Relaxed structures: I4/mcm Mo2B(211) on Fd-3m Ge(100)

2 cells of Mo2B(211) on 4 of Ge(100), with [11-3] along [011]; the film is strained by −1.1% and −2.4% in the plane and +1.3% along its normal. The learned potential PET-MAD placed the film on the substrate, for up to three pairs of terminations. DFT then relaxed up to 6 Å on each side of the interface, with the rest of the substrate held and the rest of the film rigid, and the same atoms of each slab alone.

The interface (24 B, 64 Ge, 8 H and 48 Mo atoms), relaxed in r2SCAN+rVV10:
144
Lattice="-8.0016 0 0 -4.0008 -8.0016 0 0 0 50.4" pbc="T T F"
H -10.808 -5.986 7.439
H -9.19 -5.994 7.444
H -6.807 -5.986 7.439
H -5.189 -5.994 7.444
H -6.807 -1.985 7.439
H -5.189 -1.994 7.444
H -2.807 -1.985 7.439
H -1.188 -1.994 7.444
Ge -7.996 -5.992 8.383
Ge -3.996 -5.992 8.383
Ge -7.996 -1.992 8.383
Ge -3.996 -1.992 8.383
Ge -7.998 -7.993 9.76
Ge -3.997 -7.993 9.76
Ge -7.998 -3.993 9.76
Ge -3.997 -3.993 9.76
Ge -9.999 -7.997 11.169
Ge -5.998 -7.997 11.169
Ge -9.999 -3.996 11.169
Ge -5.998 -3.996 11.169
Ge -10.001 -5.997 12.59
Ge -6 -5.997 12.59
Ge -6 -1.996 12.59
Ge -2 -1.996 12.59
Ge -8.002 -6.001 14.007
Ge -4.001 -6.001 14.007
Ge -8.002 -2 14.007
Ge -4.001 -2 14.007
Ge -8.002 -4.001 15.422
Ge -4.001 -4.001 15.422
Ge -4.001 0 15.422
Ge 0 0 15.422
Ge -6.001 -4.001 16.836
Ge -2 -4.001 16.836
Ge -6.001 0 16.836
Ge -2 0 16.836
Ge -10.002 -6.001 18.251
Ge -6.001 -6.001 18.251
Ge -6.001 -2 18.251
Ge -2 -2 18.251
Ge -8.002 -6.001 19.665
Ge -4.001 -6.001 19.665
Ge -8.002 -2 19.665
Ge -4.001 -2 19.665
Ge -8.002 -4.001 21.08
Ge -4.001 -4.001 21.08
Ge -4.001 0 21.08
Ge 0 0 21.08
Ge -6.001 -4.001 22.494
Ge -2 -4.001 22.494
Ge -6.001 0 22.494
Ge -2 0 22.494
Ge -10.002 -6.001 23.909
Ge -6.001 -6.001 23.909
Ge -6.001 -2 23.909
Ge -2 -2 23.909
Ge -7.989 -6.04 25.309
Ge -4.008 -5.951 25.335
Ge -4.007 -2.038 25.327
Ge -8.007 -1.907 25.325
Ge -7.963 -3.974 26.591
Ge -3.987 -0.061 26.737
Ge -4.072 -7.897 26.8
Ge -4.017 -3.993 26.826
Ge -10 -7.98 28.086
Ge -9.878 -3.946 28.077
Ge -6.108 -4.091 28.168
Ge -2.072 -0.054 28.318
Ge -9.627 -5.973 29.514
Ge -6.283 -2.003 29.461
Ge -6.915 -6.024 29.614
Ge -1.324 -2.127 29.673
Mo -2.236 -0.14 31.269
B -10.432 -7.599 31.362
Mo -8.221 -4.212 31.402
B -4.412 -3.605 31.35
Mo -4.957 -1.409 31.586
Mo -2.975 -5.396 31.656
Mo -7.63 -1.559 31.709
Mo -5.596 -5.514 31.788
B -4.115 -7.347 31.916
Mo -8.388 -6.748 31.94
B -6.098 -3.344 32.023
Mo -2.4 -2.681 31.986
B -6.577 -6.964 33.372
B -8.577 -2.943 33.378
Mo -10.386 -7.566 33.604
Mo -4.387 -3.544 33.629
Mo -7.108 -4.752 33.799
Mo -1.097 -0.735 33.781
Mo -9.784 -4.856 33.89
Mo -3.762 -0.869 33.902
Mo -4.457 -6.089 34.218
Mo -6.462 -2.086 34.2
B -8.318 -6.668 34.309
B -2.316 -2.66 34.344
B -10.586 -6.314 35.605
B -4.588 -2.305 35.618
Mo -6.485 -6.929 35.708
Mo -8.474 -2.92 35.703
Mo -5.843 -4.187 36.113
Mo -3.187 -4.163 36.08
Mo -7.857 -0.186 36.105
Mo -5.191 -0.155 36.062
Mo -8.521 -5.439 36.475
Mo -2.52 -1.438 36.475
B -4.522 -6.034 36.656
B -6.523 -2.033 36.656
B -6.575 -5.722 37.764
B -8.575 -1.721 37.764
Mo -10.573 -6.316 37.943
Mo -4.572 -2.316 37.943
Mo -7.907 -7.61 38.328
Mo -5.265 -7.564 38.302
Mo -7.266 -3.563 38.302
Mo -1.906 -3.609 38.328
Mo -4.618 -4.804 38.645
Mo -6.618 -0.804 38.645
B -8.495 -5.453 38.791
B -2.494 -1.452 38.791
B -2.825 -5.094 40.064
B -4.825 -1.093 40.064
Mo -6.634 -5.679 40.208
Mo -8.635 -1.678 40.208
Mo -9.297 -6.861 40.533
Mo -3.296 -2.86 40.533
Mo -4.019 -7.036 40.586
Mo -6.02 -3.035 40.586
Mo -8.744 -4.188 40.779
Mo -2.743 -0.187 40.779
B -4.502 -4.814 40.947
B -6.503 -0.814 40.947
Mo -2.712 -5.082 42.414
Mo -4.713 -1.081 42.414
B -7.031 -4.431 42.502
B -1.03 -0.431 42.502
Mo -5.443 -6.205 42.62
Mo -7.443 -2.205 42.62
Mo -8.159 -6.36 42.769
Mo -2.158 -2.359 42.769
Mo -10.887 -7.6 42.863
Mo -4.885 -3.599 42.863
B -8.703 -4.125 43.031
B -2.702 -0.124 43.031

The strained slab of I4/mcm Mo2B(211) alone (24 B and 48 Mo atoms), relaxed in r2SCAN+rVV10:
72
Lattice="-8.0016 0 0 -4.0008 -8.0016 0 0 0 25.6" pbc="T T F"
B -10.368 -7.549 6.905
B -4.367 -3.548 6.905
Mo -8.203 -4.127 7.103
Mo -2.202 -0.126 7.103
Mo -2.94 -5.349 7.227
Mo -4.941 -1.348 7.227
B -4.048 -7.304 7.337
Mo -5.604 -5.51 7.345
B -6.049 -3.303 7.337
Mo -7.605 -1.509 7.345
Mo -8.379 -6.629 7.534
Mo -2.377 -2.628 7.534
B -6.579 -6.911 9.01
B -8.58 -2.91 9.01
Mo -10.398 -7.523 9.2
Mo -4.397 -3.522 9.2
Mo -7.088 -4.696 9.395
Mo -1.087 -0.695 9.395
Mo -9.792 -4.831 9.465
Mo -3.791 -0.831 9.465
Mo -4.462 -6.047 9.773
Mo -6.462 -2.046 9.773
B -8.327 -6.622 9.912
B -2.326 -2.622 9.912
B -10.584 -6.281 11.192
B -4.582 -2.28 11.192
Mo -6.485 -6.898 11.311
Mo -8.485 -2.897 11.311
Mo -5.851 -4.15 11.705
Mo -3.186 -4.132 11.657
Mo -7.851 -0.149 11.705
Mo -5.187 -0.131 11.657
Mo -8.528 -5.408 12.068
Mo -2.527 -1.408 12.068
B -4.529 -6.003 12.249
B -6.53 -2.003 12.249
B -6.582 -5.691 13.357
B -8.582 -1.691 13.357
Mo -10.58 -6.286 13.535
Mo -4.579 -2.285 13.535
Mo -7.914 -7.58 13.92
Mo -5.272 -7.534 13.895
Mo -1.913 -3.579 13.92
Mo -7.273 -3.533 13.895
Mo -4.625 -4.774 14.237
Mo -6.625 -0.773 14.237
B -8.502 -5.422 14.384
B -2.501 -1.421 14.384
B -2.832 -5.064 15.657
B -4.832 -1.063 15.657
Mo -6.641 -5.648 15.801
Mo -8.642 -1.647 15.801
Mo -9.304 -6.831 16.125
Mo -3.303 -2.83 16.125
Mo -4.026 -7.006 16.179
Mo -6.026 -3.005 16.179
Mo -8.751 -4.158 16.372
Mo -2.75 -0.157 16.372
B -4.509 -4.784 16.54
B -6.509 -0.783 16.54
Mo -2.719 -5.052 18.006
Mo -4.72 -1.051 18.006
B -7.038 -4.401 18.095
B -1.036 -0.4 18.095
Mo -5.45 -6.175 18.213
Mo -7.45 -2.174 18.213
Mo -8.166 -6.329 18.361
Mo -2.165 -2.329 18.361
Mo -10.894 -7.569 18.456
Mo -4.892 -3.568 18.456
B -8.71 -4.095 18.623
B -2.709 -0.094 18.623
